Relaxed point defects in Mo2NaYO8 (I-4)

Each is one defect in a periodic cell, named by the atoms that it adds and removes. Nearby atoms may have rearranged, and its site needn't be the most stable one. Unless it was free, the lattice is the bulk crystal's, which may come from another functional.

O in place of one Mo atom (Mo9Na5O41Y5, charge -3, atomic moments summing to 0.9 μB), loosely relaxed in r2SCAN:
60
Lattice="-7.7755 -2.5918 5.6246 -7.7755 -2.5918 -5.6246 2.5918 -7.7755 5.6246" pbc="T T T"
Mo -7.734 -5.146 -2.852
Y -5.254 -2.494 -2.83
O -6.943 -6.507 -1.995
O -8.606 -3.849 -1.987
O -5.953 -4.011 -1.101
O -9.458 -6.402 -1.011
O -4.455 -6.439 -0.978
O -11.095 -3.86 -0.869
Na -2.589 -2.593 -0.061
Mo -10.347 -5.216 -0.013
Mo -5.171 -5.158 0.033
Na -7.807 -2.616 0.019
Na -7.836 -7.839 0.074
O -1.361 -0.615 0.644
O -6.487 -5.988 0.906
O -3.833 -4.36 0.872
O -11.608 -5.94 1.024
O -9.072 -4.477 0.971
O -3.943 -9.154 1.513
O -6.286 -3.48 1.609
O -14.281 -6.909 1.824
O -1.236 -3.293 1.805
O -11.711 -8.594 1.944
O -9.138 -6.991 1.851
O -3.975 -6.676 1.932
O -6.571 -8.755 2.025
O -4.051 -1.796 2.156
Mo -5.038 -8.038 2.659
Y -7.92 -10.434 2.843
Mo -10.396 -7.771 2.814
Y -7.6 -5.237 2.808
Y -2.61 -5.152 2.808
Mo -5.423 -2.773 3.02
O -5.978 -6.719 3.587
O -11.184 -6.484 3.724
O -0.895 -6.514 3.749
O -9.489 -4.014 3.691
O -9.574 -9.036 3.766
O -4.073 -3.794 3.793
O -4.306 -8.961 4.017
O -6.547 -3.885 4.101
O -8.493 -6.54 4.561
O -7.09 -9.188 4.725
O -1.791 -9.044 4.655
O 1.449 -6.751 4.721
O -3.316 -6.442 4.715
Na -5.2 -5.157 5.51
Mo -7.742 -7.795 5.582
Mo -2.664 -7.804 5.621
O 2.082 -7.664 5.569
Na -10.474 -10.385 5.716
O -3.937 -8.497 6.632
O -9.013 -8.445 6.629
O -6.472 -7.045 6.57
O -1.44 -7.069 6.684
O -8.949 -11.173 7.575
O -6.468 -9.556 7.616
Y -5.179 -7.791 8.47
Mo -7.711 -10.399 8.573
O -3.572 -9.051 9.361

O in place of one Mo atom (Mo9Na5O41Y5, charge -5, atomic moments summing to 0.8 μB), loosely relaxed in r2SCAN:
60
Lattice="-7.7755 -2.5918 5.6246 -7.7755 -2.5918 -5.6246 2.5918 -7.7755 5.6246" pbc="T T T"
O -6.382 -4.373 -3.596
Mo -7.814 -5.19 -2.897
Y -5.147 -2.588 -2.583
O -6.989 -6.522 -2.052
O -8.542 -4.039 -1.769
O -9.662 -6.481 -1.003
O -11.065 -3.862 -0.946
O -5.636 -4.061 -0.828
Na -7.826 -7.89 -0.056
Mo -10.368 -5.191 -0.016
Na -7.669 -2.671 0.007
Na -2.529 -2.625 0.053
Mo -5.032 -5.449 0.242
Mo -5.294 -10.175 0.305
O -6.611 -5.981 0.839
O -11.598 -5.921 1.043
O -9.081 -4.485 0.982
O -3.806 -9.587 1.072
O -4.102 -4.096 1.235
O -1.089 -1.17 1.242
O -6.497 -9.117 1.417
O -3.934 -6.506 1.398
O -9.095 -7.05 1.805
O -11.734 -8.583 1.858
O -1.303 -3.595 1.906
O -3.824 -1.725 1.933
O -6.603 -3.41 2.018
Y -7.727 -10.366 2.617
Mo -10.383 -7.851 2.734
Y -2.781 -5.212 2.726
Mo -5.169 -2.584 2.732
Y -7.762 -5.225 2.79
O -6.249 -6.97 3.336
O -5.699 -5.762 3.511
O -9.515 -9.104 3.645
O -9.453 -3.941 3.65
O -11.03 -6.527 3.705
O -0.871 -6.43 3.656
O -4.378 -3.669 3.88
O -3.853 -9.089 4.155
O -12.179 -9.059 4.479
O -1.43 -8.942 4.53
O 1.867 -6.567 4.521
O -7.023 -9.175 4.594
O -8.453 -6.582 4.6
O -3.391 -6.448 4.612
O -7.191 -3.732 4.903
Mo -2.808 -7.955 5.348
Na -10.396 -10.393 5.608
Mo -7.728 -7.883 5.569
Na -5.24 -5.013 5.693
O -9.039 -8.575 6.521
O -1.557 -7.188 6.486
O -6.447 -7.074 6.512
O -3.854 -8.603 6.703
O -9.024 -11.18 7.501
O -6.599 -9.559 7.503
Y -5.183 -7.832 8.428
Mo -7.809 -10.403 8.517
O -3.336 -9.055 9.286

Na in place of one O atom (Mo10Na6O39Y5, charge +1), loosely relaxed in r2SCAN:
60
Lattice="-7.7755 -2.5918 5.6246 -7.7755 -2.5918 -5.6246 2.5918 -7.7755 5.6246" pbc="T T T"
O -6.529 -4.118 -3.757
Mo -7.77 -5.097 -2.872
Y -5.058 -2.651 -2.618
O -6.897 -6.334 -1.96
O -8.627 -3.965 -1.812
O -9.582 -6.513 -0.968
O -4.434 -6.437 -0.959
O -11.104 -4.001 -0.918
O -5.929 -3.92 -0.94
Na -13.077 -4.949 -0.092
Na -7.784 -7.768 -0.007
Mo -10.235 -5.223 0.046
Na -2.563 -2.616 0.041
Mo -5.483 -10.324 0.102
Mo -5.204 -5.205 0.051
O -6.448 -6.015 1.022
O -9.012 -4.404 1.013
O -9.132 -9.556 1.056
O -11.516 -5.961 1.075
O -3.966 -4.429 1.08
O -1.418 -0.896 1.16
O -6.35 -8.799 1.748
O -6.505 -3.471 1.821
O -3.912 -1.755 1.829
O -11.645 -8.602 1.919
O -3.863 -6.971 1.858
O -9.067 -6.904 1.899
O -1.247 -3.449 1.911
Mo -5.16 -7.84 2.706
Mo -5.212 -2.603 2.674
Mo -10.338 -7.778 2.794
Y -2.581 -5.178 2.833
Y -7.803 -10.416 2.857
Y -7.76 -5.159 2.86
O -4.301 -9.091 3.612
O -6.008 -6.595 3.648
O -9.634 -3.872 3.622
O -9.516 -9.03 3.735
O -0.873 -6.551 3.714
O -4.443 -3.8 3.745
O -11.137 -6.551 3.804
O -7.003 -9.027 4.616
O -3.353 -6.526 4.648
O 1.76 -6.424 4.649
O -1.822 -9.036 4.691
O -8.474 -6.505 4.663
O -7.144 -3.705 4.721
Na -5.185 -10.348 5.612
Na -10.337 -10.008 5.622
Mo -7.723 -7.768 5.645
Na -5.167 -5.335 5.619
Mo -2.58 -7.757 5.664
O -3.847 -8.542 6.638
O -6.465 -6.977 6.621
O -8.991 -8.521 6.658
O -9.168 -11.223 7.456
O -6.541 -9.506 7.477
Mo -7.845 -10.367 8.34
Y -5.211 -7.783 8.458
O -3.391 -9.104 9.278

Na in place of one O atom (Mo10Na6O39Y5, charge +3), loosely relaxed in r2SCAN:
60
Lattice="-7.7755 -2.5918 5.6246 -7.7755 -2.5918 -5.6246 2.5918 -7.7755 5.6246" pbc="T T T"
Mo -7.658 -2.762 -5.193
O -6.692 -4.223 -3.82
Mo -7.913 -5.255 -2.878
Y -5.272 -2.813 -2.581
O -7.017 -6.488 -1.997
O -8.759 -4.105 -1.851
O -4.524 -6.435 -1.046
O -9.765 -6.503 -0.921
O -6.109 -4.012 -0.927
O -11.176 -3.758 -0.861
Mo -5.246 -5.231 0.039
Mo -10.304 -5.068 0.004
Na -2.667 -2.666 0.039
Na -7.864 -7.659 0.1
O -8.954 -4.364 0.872
O -6.42 -6.093 1.039
O -3.999 -4.487 1.048
O -3.72 -9.602 1.138
O -1.301 -0.966 1.152
O -11.494 -5.412 1.302
O -11.644 -8.317 1.787
O -6.246 -8.847 1.855
O -3.768 -7.072 1.922
O -9.104 -6.835 1.869
O -6.474 -3.47 1.888
O -1.381 -3.543 1.87
O -3.953 -1.755 1.931
Y -7.841 -10.392 2.83
Mo -5.106 -7.855 2.822
Mo -10.354 -7.645 2.816
Y -7.74 -5.222 2.75
Y -2.709 -5.149 2.833
Mo -5.27 -2.549 2.819
O -9.65 -3.935 3.446
O -0.889 -6.682 3.472
O -9.611 -9.06 3.573
O -5.998 -6.575 3.665
O -4.331 -9.063 3.85
O -4.47 -3.771 3.818
O -11.252 -6.552 3.888
O -1.813 -9.074 4.506
O -8.595 -6.547 4.523
O -7.042 -9.03 4.595
O -3.324 -6.513 4.588
O -7.145 -3.781 4.746
O 1.688 -6.685 4.914
Na -10.598 -10.261 5.238
Mo -2.526 -7.787 5.524
Na -5.193 -5.223 5.512
Mo -7.822 -7.776 5.561
Na -5.181 -10.313 5.685
O -9.073 -8.603 6.505
O -1.214 -7.047 6.457
O -3.761 -8.447 6.611
O -6.585 -6.962 6.569
Na -9.308 -10.707 7.313
O -6.234 -9.406 7.726
Y -5.032 -7.488 8.233
Mo -7.056 -9.977 9.147
O -3.601 -9.063 9.295

Na in place of one O atom (Mo10Na6O39Y5, charge +2, atomic moments summing to 0.9 μB), loosely relaxed in r2SCAN:
60
Lattice="-7.7755 -2.5918 5.6246 -7.7755 -2.5918 -5.6246 2.5918 -7.7755 5.6246" pbc="T T T"
Mo -7.534 -2.82 -5.215
O -6.615 -4.233 -3.842
Mo -7.94 -5.206 -2.95
Y -5.281 -2.801 -2.597
O -7.02 -6.426 -2.066
O -8.742 -4.093 -1.851
O -4.546 -6.435 -1.044
O -9.747 -6.503 -0.908
O -6.093 -3.978 -0.913
O -11.167 -3.775 -0.881
Mo -5.243 -5.211 0.043
Mo -10.3 -5.069 0.007
Na -2.638 -2.624 0.022
Na -7.857 -7.655 0.097
O -8.962 -4.351 0.881
O -6.434 -6.056 1.037
O -3.981 -4.481 1.041
O -3.695 -9.524 1.142
O -1.245 -1.012 1.182
O -11.497 -5.414 1.297
O -11.639 -8.333 1.79
O -1.401 -3.559 1.847
O -6.333 -8.759 1.909
O -3.797 -7.029 1.921
O -9.112 -6.835 1.877
O -6.448 -3.468 1.862
O -3.966 -1.749 1.926
Y -7.807 -10.406 2.784
Mo -5.123 -7.841 2.826
Mo -10.352 -7.659 2.823
Y -7.737 -5.199 2.796
Y -2.689 -5.157 2.836
Mo -5.265 -2.561 2.824
O -0.883 -6.63 3.53
O -9.664 -3.957 3.47
O -9.61 -9.08 3.573
O -6.006 -6.57 3.689
O -4.347 -9.066 3.846
O -4.433 -3.775 3.81
O -11.263 -6.557 3.883
O -1.821 -9.057 4.496
O -8.622 -6.597 4.517
O -7.054 -9.068 4.621
O -3.349 -6.506 4.588
O -7.115 -3.898 4.654
O 1.711 -6.743 4.938
Na -10.63 -10.291 5.253
Mo -2.543 -7.776 5.519
Na -5.224 -5.22 5.498
Mo -7.839 -7.807 5.567
Na -5.189 -10.304 5.704
O -9.086 -8.632 6.525
O -6.594 -6.98 6.548
O -1.238 -7.038 6.461
O -3.78 -8.442 6.596
Na -9.309 -10.702 7.349
O -6.249 -9.4 7.754
Y -5.06 -7.499 8.237
Mo -7.058 -9.992 9.196
O -3.602 -9.068 9.285

Na in place of one Mo atom (Mo9Na6O40Y5, charge -5), loosely relaxed in r2SCAN:
60
Lattice="-7.7755 -2.5918 5.6246 -7.7755 -2.5918 -5.6246 2.5918 -7.7755 5.6246" pbc="T T T"
O -6.485 -4.131 -3.816
Mo -7.936 -4.92 -3.077
Y -5.147 -2.434 -2.822
O -6.956 -6.219 -2.229
O -8.64 -3.987 -1.709
O -4.477 -6.371 -1.05
O -5.883 -3.832 -1.031
O -9.529 -6.493 -0.905
O -11.107 -3.853 -0.84
Na -7.794 -7.839 -0.046
Mo -10.286 -5.183 0.014
Mo -5.185 -5.1 -0.019
Na -2.529 -2.607 0.042
Na -0.002 -0.001 -0.002
O -6.514 -5.922 0.835
O -3.874 -4.345 0.9
O -11.558 -5.889 1.046
O -9.019 -4.486 1.027
O -3.861 -9.162 1.409
O -1.328 -1.204 1.409
O -6.379 -3.457 1.706
O -6.479 -8.825 1.81
O -3.948 -6.708 1.85
O -1.234 -3.661 1.845
O -11.673 -8.533 1.883
O -9.066 -7.015 1.882
O -4.148 -1.769 2.226
Mo -5.027 -8.038 2.549
Y -7.813 -10.522 2.799
Mo -10.369 -7.774 2.811
Y -7.621 -5.222 2.821
Y -2.593 -5.184 2.81
Mo -5.446 -2.75 3.073
O -6.006 -6.736 3.394
O -9.608 -9.078 3.739
O -11.128 -6.47 3.739
O -1.069 -6.538 3.773
O -9.316 -3.884 3.812
O -4.115 -3.825 3.774
O -4.319 -8.969 3.918
O 1.386 -6.449 4.212
O -6.571 -3.916 4.21
O -7.081 -9.125 4.596
O -8.485 -6.587 4.573
O -3.43 -6.462 4.724
O -1.854 -9.103 4.787
Na -5.185 -10.366 5.624
Mo -7.778 -7.856 5.606
Mo -2.676 -7.774 5.642
Na -5.169 -5.12 5.578
Na -10.433 -10.35 5.666
O -9.088 -8.614 6.524
O -6.448 -7.036 6.461
O -3.944 -8.471 6.653
O -1.406 -7.065 6.674
O -6.581 -9.502 7.332
O -8.816 -11.188 7.853
Y -5.341 -7.735 8.446
Mo -7.514 -10.209 8.699
O -3.643 -9.074 9.437

Na in place of one Mo atom (Mo9Na6O40Y5, charge -4, atomic moments summing to 0.9 μB), loosely relaxed in r2SCAN:
60
Lattice="-7.7755 -2.5918 5.6246 -7.7755 -2.5918 -5.6246 2.5918 -7.7755 5.6246" pbc="T T T"
O -6.519 -4.079 -3.814
Mo -7.939 -4.905 -3.057
Y -5.127 -2.448 -2.801
O -6.948 -6.204 -2.245
O -8.648 -3.966 -1.706
O -4.474 -6.376 -1.058
O -5.884 -3.838 -1.032
O -9.548 -6.482 -0.92
O -11.124 -3.858 -0.834
Na -7.804 -7.831 -0.017
Mo -10.297 -5.181 0.022
Mo -5.187 -5.11 -0.027
Na -2.538 -2.62 0.014
Na 0 0 -0.001
O -6.509 -5.938 0.83
O -3.885 -4.363 0.915
O -9.026 -4.484 1.028
O -11.564 -5.892 1.055
O -3.83 -9.149 1.406
O -1.36 -1.22 1.405
O -6.398 -3.464 1.701
O -6.444 -8.882 1.814
O -11.673 -8.532 1.881
O -9.065 -7.017 1.88
O -3.932 -6.737 1.859
O -1.253 -3.627 1.853
O -4.167 -1.761 2.243
Mo -5.021 -8.053 2.566
Y -7.837 -10.508 2.825
Mo -10.369 -7.775 2.811
Y -7.634 -5.243 2.797
Y -2.594 -5.182 2.811
Mo -5.463 -2.755 3.055
O -6.015 -6.756 3.377
O -9.611 -9.078 3.741
O -11.126 -6.47 3.74
O -1.036 -6.52 3.765
O -9.261 -3.849 3.81
O -4.146 -3.842 3.766
O -4.312 -8.987 3.92
O 1.373 -6.417 4.216
O -6.557 -3.948 4.215
O -7.079 -9.119 4.595
O -8.487 -6.58 4.565
O -3.409 -6.474 4.707
O -1.837 -9.098 4.791
Na -5.185 -10.366 5.623
Na -10.425 -10.338 5.642
Mo -7.776 -7.845 5.598
Mo -2.665 -7.777 5.649
Na -5.156 -5.129 5.605
O -9.076 -8.593 6.541
O -6.453 -7.019 6.457
O -3.939 -8.473 6.652
O -1.4 -7.064 6.682
O -6.561 -9.495 7.329
O -8.797 -11.196 7.869
Y -5.327 -7.714 8.422
Mo -7.499 -10.205 8.68
O -3.699 -9.108 9.433

Y in place of one O atom (Mo10Na5O39Y6, charge +1), loosely relaxed in r2SCAN:
60
Lattice="-7.7755 -2.5918 5.6246 -7.7755 -2.5918 -5.6246 2.5918 -7.7755 5.6246" pbc="T T T"
O -6.466 -3.94 -3.901
Mo -7.654 -5.022 -2.977
Y -4.968 -2.615 -2.531
O -6.819 -6.237 -2.01
O -8.573 -3.865 -2.009
O -9.55 -6.434 -0.994
O -4.389 -6.361 -0.91
O -5.907 -3.918 -0.932
O -5.812 -8.899 -0.823
O -11.171 -4.019 -0.817
Y -13.336 -5.241 -0.345
Na -7.783 -7.724 -0.007
Na -7.732 -2.601 0.007
Mo -10.243 -5.233 0.106
Mo -5.23 -5.19 0.106
Na -2.651 -2.8 0.146
O -1.706 -0.719 0.796
O -8.96 -4.372 0.918
O -6.481 -6.092 0.974
O -9.159 -9.493 1.091
O -11.637 -5.953 1.061
O -3.982 -4.417 1.149
O -9.168 -6.851 1.814
O -6.511 -3.597 1.777
O -1.132 -3.341 1.811
O -3.947 -7.055 1.857
O -6.368 -8.732 2.009
O -11.635 -8.606 1.954
O -3.7 -1.747 2.02
Mo -5.205 -2.591 2.527
Mo -10.319 -7.785 2.811
Y -7.698 -5.236 2.765
Y -7.788 -10.393 2.879
Mo -5.14 -7.844 2.898
Y -2.672 -5.093 2.935
O -9.572 -4.04 3.485
O -11.186 -11.579 3.691
O -4.204 -9.12 3.738
O -9.45 -9.003 3.75
O -11.097 -6.563 3.83
O -6 -6.555 3.781
O -0.978 -6.413 3.804
O -4.461 -3.91 3.829
O -7.277 -3.795 4.523
O -6.966 -9.049 4.746
O -8.491 -6.564 4.663
O -3.395 -6.616 4.65
O -1.633 -9.01 4.765
Mo 1.511 -8.03 4.869
Na -5.059 -5.522 5.648
Na -10.271 -9.933 5.661
Mo -7.702 -7.751 5.703
Mo -2.521 -7.775 5.682
O -3.694 -8.646 6.7
O -6.431 -6.958 6.665
O -8.922 -8.526 6.783
O -9.233 -11.239 7.604
O -6.465 -9.493 7.642
Mo -7.894 -10.216 8.4
Y -5.108 -7.752 8.522

Y in place of one O atom (Mo10Na5O39Y6, charge +3), loosely relaxed in r2SCAN:
60
Lattice="-7.7755 -2.5918 5.6246 -7.7755 -2.5918 -5.6246 2.5918 -7.7755 5.6246" pbc="T T T"
O -6.464 -3.917 -3.769
Mo -7.766 -5.002 -2.961
Y -4.963 -2.642 -2.439
O -6.853 -6.174 -2.037
O -8.602 -3.946 -1.835
O -4.399 -6.425 -0.964
O -9.69 -6.454 -0.93
O -11.179 -3.98 -0.868
O -5.88 -3.908 -0.863
Na -7.832 -7.639 -0.016
Y -13.575 -5.354 -0.018
Mo -10.311 -5.181 0.11
Mo -5.183 -5.23 0.081
Na -2.592 -2.792 0.155
O -8.981 -9.545 1.03
O -6.461 -6.034 0.998
O -11.664 -5.925 1.093
O -9.085 -4.359 1.073
O -3.983 -4.468 1.187
O -1.416 -0.991 1.175
O -6.221 -8.867 1.722
O -3.856 -7.113 1.79
O -6.513 -3.455 1.771
O -11.584 -8.589 1.915
O -9.131 -6.868 1.873
O -3.883 -1.747 1.876
O -1.243 -3.459 1.954
Mo -5.264 -2.547 2.618
Mo -5.123 -7.891 2.739
Mo -10.306 -7.781 2.837
Y -7.718 -5.209 2.822
Y -2.563 -5.158 2.842
Y -7.751 -10.405 2.89
O -5.961 -6.591 3.633
O -0.83 -6.449 3.621
O -9.452 -9.057 3.712
O -4.218 -9.109 3.663
O -9.562 -3.631 3.732
O -4.62 -3.711 3.843
O -11.086 -6.569 3.884
O -6.92 -9.005 4.591
O -8.477 -6.569 4.631
O -3.231 -6.584 4.649
O 1.655 -6.258 4.596
O -7.274 -3.867 4.606
O -1.687 -9.03 4.786
Mo 1.684 -7.878 5.324
Na -5.009 -5.649 5.546
Na -5.153 -10.346 5.595
Na -10.256 -9.998 5.568
Mo -7.684 -7.778 5.632
Mo -2.478 -7.769 5.732
O -6.48 -6.905 6.614
O -8.939 -8.557 6.662
O -3.728 -8.559 6.758
O -6.497 -9.427 7.392
O -9.115 -11.228 7.468
Mo -7.834 -10.24 8.233
Y -5.207 -7.694 8.451
O -3.454 -9.155 9.385

Y in place of one O atom (Mo10Na5O39Y6, charge +5), loosely relaxed in r2SCAN:
60
Lattice="-7.7755 -2.5918 5.6246 -7.7755 -2.5918 -5.6246 2.5918 -7.7755 5.6246" pbc="T T T"
O -6.457 -3.828 -3.838
Mo -7.674 -5.017 -3.017
Y -4.974 -2.626 -2.344
O -6.819 -6.196 -2.051
O -8.611 -3.944 -1.997
O -9.592 -6.489 -1.044
O -4.433 -6.449 -0.963
O -11.136 -4 -0.848
O -5.887 -3.929 -0.833
Mo -1.035 -0.39 -0.701
Na -7.782 -7.743 0.044
Mo -10.218 -5.241 0.037
Na -7.728 -2.598 -0.001
Mo -5.197 -5.264 0.098
Y -13.361 -5.079 0.096
Na -2.707 -2.889 0.208
O -1.607 -0.834 0.867
O -6.489 -6.084 0.971
O -11.577 -5.958 1.042
O -9.018 -4.371 0.971
O -9.089 -9.537 1.068
O -3.963 -4.551 1.203
O -3.901 -7.172 1.827
O -9.124 -6.862 1.804
O -6.477 -3.502 1.846
O -1.095 -3.434 1.764
O -11.607 -8.62 1.904
O -3.834 -1.811 1.939
O -6.315 -8.779 2
Y -7.678 -5.315 2.715
Mo -5.263 -2.516 2.665
Mo -10.309 -7.778 2.775
Y -7.763 -10.356 2.877
Mo -5.117 -7.866 2.907
Y -2.616 -5.178 2.884
O -9.714 -3.744 3.51
O -9.436 -8.994 3.712
O -0.82 -6.572 3.673
O -5.934 -6.478 3.703
O -11.202 -11.691 3.822
O -4.198 -9.088 3.839
O -11.074 -6.589 3.844
O -4.648 -3.636 3.942
O -3.285 -6.584 4.64
O -6.951 -8.927 4.692
O -8.458 -6.494 4.651
O -7.231 -3.75 4.715
O 1.8 -6.453 4.759
O -1.66 -9.023 4.861
Na -10.327 -9.82 5.553
Na -5 -5.483 5.596
Mo -2.543 -7.778 5.745
Mo -7.676 -7.679 5.678
O -6.405 -6.897 6.619
O -8.888 -8.646 6.777
O -3.709 -8.629 6.832
O -9.332 -11.254 7.372
O -6.483 -9.477 7.443
Mo -8.034 -10.129 7.977
Y -5.149 -7.687 8.461

Y in place of one O atom (Mo10Na5O39Y6, charge -1, atomic moments summing to 1.8 μB), loosely relaxed in r2SCAN:
60
Lattice="-7.7755 -2.5918 5.6246 -7.7755 -2.5918 -5.6246 2.5918 -7.7755 5.6246" pbc="T T T"
O -8.964 -3.556 -4.207
O -6.424 -4.179 -3.7
Mo -7.783 -5.069 -2.87
Y -5.049 -2.663 -2.667
O -6.895 -6.336 -2.014
O -8.613 -4.057 -1.66
O -4.431 -6.353 -0.963
O -9.569 -6.613 -0.95
O -11.116 -4.038 -0.864
O -5.957 -3.889 -0.941
Y -13.05 -5.181 -0.471
Na -7.812 -7.758 -0.029
Mo -10.09 -5.292 0.139
Mo -5.238 -5.158 0.059
Na -2.485 -2.567 0.09
Mo -5.557 -10.128 0.264
O -9.095 -9.535 1.021
O -6.485 -6.014 0.981
O -11.594 -6.016 1.089
O -4.026 -4.298 1.067
O -9.152 -4.213 1.244
O -6.5 -8.809 1.771
O -3.886 -6.885 1.812
O -9.137 -6.779 1.806
O -6.628 -3.509 1.834
O -3.759 -1.663 1.828
O -11.629 -8.653 1.91
O -1.237 -3.487 1.934
Mo -5.187 -2.593 2.425
Mo -5.163 -7.865 2.608
Mo -10.353 -7.727 2.73
Y -2.644 -5.133 2.86
Y -7.757 -5.037 2.946
Y -7.805 -10.499 2.955
O -4.31 -9.115 3.509
O -6.037 -6.639 3.571
O -4.44 -3.979 3.644
O -9.461 -8.93 3.677
O -0.888 -6.584 3.672
O -11.128 -6.541 3.797
O -9.661 -3.823 3.77
O -6.996 -9.071 4.67
O -1.801 -9.085 4.686
O -3.345 -6.621 4.65
O -8.461 -6.486 4.664
O 1.747 -6.298 4.706
O -7.203 -3.656 4.795
Na -10.363 -9.95 5.567
Mo -7.731 -7.775 5.64
Na -5.107 -5.542 5.585
Na -5.221 -10.365 5.677
Mo -2.524 -7.808 5.673
O -3.781 -8.64 6.63
O -9.021 -8.508 6.623
O -6.445 -7.014 6.593
O -9.222 -11.225 7.493
O -6.543 -9.458 7.548
Mo -7.837 -10.411 8.339
Y -5.164 -7.816 8.489
O -3.389 -8.959 9.206

Y in place of one O atom (Mo10Na5O39Y6, charge -3), loosely relaxed in r2SCAN:
60
Lattice="-7.7755 -2.5918 5.6246 -7.7755 -2.5918 -5.6246 2.5918 -7.7755 5.6246" pbc="T T T"
O -8.879 -3.57 -4.141
O -6.376 -4.215 -3.66
Mo -7.786 -5.057 -2.87
Y -5.057 -2.648 -2.682
O -6.888 -6.37 -2.051
O -8.654 -4.099 -1.608
O -4.37 -6.341 -1.013
O -5.945 -8.837 -0.862
O -9.589 -6.625 -0.936
O -5.951 -3.899 -0.944
O -11.148 -4.016 -0.843
Y -13.097 -5.193 -0.483
Na -7.82 -7.772 -0.024
Mo -5.209 -5.177 0.036
Mo -10.095 -5.271 0.116
Na -7.806 -2.606 0.065
Na -2.44 -2.518 0.112
Mo -5.494 -9.977 0.416
O -6.511 -5.998 0.887
O -9.106 -9.535 0.985
O -11.584 -5.99 1.074
O -4.037 -4.24 1.054
O -9.171 -4.199 1.235
O -6.605 -8.829 1.84
O -9.157 -6.756 1.82
O -3.903 -6.821 1.759
O -3.735 -1.661 1.839
O -11.627 -8.68 1.886
O -6.645 -3.51 1.855
O -1.245 -3.515 1.949
Mo -5.171 -2.615 2.399
Mo -5.126 -7.914 2.562
Mo -10.365 -7.73 2.746
Y -2.652 -5.141 2.837
Y -7.785 -10.5 2.958
Y -7.764 -5.029 2.989
O -4.305 -9.156 3.532
O -6.119 -6.651 3.458
O -4.446 -4.006 3.634
O -9.423 -8.965 3.653
O -0.899 -6.552 3.68
O -11.154 -6.509 3.778
O -9.658 -3.858 3.775
O -3.392 -6.62 4.609
O -6.989 -9.111 4.709
O -1.793 -9.061 4.678
O -8.492 -6.497 4.678
O -7.228 -3.631 4.849
Na -5.128 -5.536 5.542
Na -10.343 -9.99 5.551
Mo -7.734 -7.791 5.629
Mo -2.547 -7.788 5.649
O -3.78 -8.675 6.602
O -9.011 -8.536 6.623
O -6.433 -7.029 6.556
O -9.241 -11.212 7.529
O -6.506 -9.451 7.62
Mo -7.838 -10.415 8.371
Y -5.145 -7.809 8.481
O -3.366 -8.964 9.18

Y in place of one O atom (Mo10Na5O39Y6, charge +2, atomic moments summing to 0.9 μB), loosely relaxed in r2SCAN:
60
Lattice="-7.7755 -2.5918 5.6246 -7.7755 -2.5918 -5.6246 2.5918 -7.7755 5.6246" pbc="T T T"
O -6.475 -3.9 -3.897
Mo -7.65 -5.015 -2.973
Y -4.943 -2.603 -2.487
O -6.817 -6.235 -2.012
O -8.578 -3.877 -2
O -9.615 -6.425 -1.009
O -4.378 -6.391 -0.906
O -5.901 -3.938 -0.932
O -5.755 -8.93 -0.817
O -11.179 -3.988 -0.82
Y -13.437 -5.247 -0.198
Na -7.785 -7.708 -0.017
Na -7.748 -2.6 -0.008
Mo -10.276 -5.213 0.087
Mo -5.216 -5.207 0.1
Na -2.623 -2.823 0.133
O -1.715 -0.725 0.793
O -8.992 -4.384 0.915
O -6.478 -6.086 0.97
O -9.149 -9.484 1.084
O -11.665 -5.94 1.058
O -3.993 -4.413 1.174
O -6.51 -3.577 1.741
O -9.178 -6.854 1.813
O -1.116 -3.331 1.808
O -3.931 -7.047 1.861
O -6.345 -8.734 2.009
O -11.636 -8.616 1.955
O -3.719 -1.753 1.954
Mo -5.198 -2.595 2.485
Mo -10.318 -7.795 2.812
Y -7.707 -5.25 2.76
Y -7.776 -10.378 2.862
Mo -5.127 -7.839 2.904
Y -2.652 -5.132 2.916
O -9.58 -4.043 3.473
O -9.447 -9.021 3.741
O -4.19 -9.105 3.758
O -11.093 -6.582 3.844
O -5.988 -6.542 3.774
O -0.961 -6.404 3.796
O -4.562 -3.79 3.859
O -7.285 -3.806 4.528
O -3.385 -6.593 4.645
O -6.965 -9.047 4.74
O -8.479 -6.571 4.666
O -1.617 -8.986 4.77
Mo 1.495 -8.039 4.863
Na -10.241 -9.922 5.672
Mo -7.69 -7.754 5.705
Mo -2.516 -7.759 5.681
Na -5.054 -5.543 5.656
O -3.679 -8.643 6.71
O -6.419 -6.965 6.671
O -8.907 -8.526 6.799
O -9.241 -11.234 7.596
O -6.452 -9.501 7.64
Mo -7.892 -10.216 8.383
Y -5.108 -7.757 8.514
O -3.381 -9.101 9.314
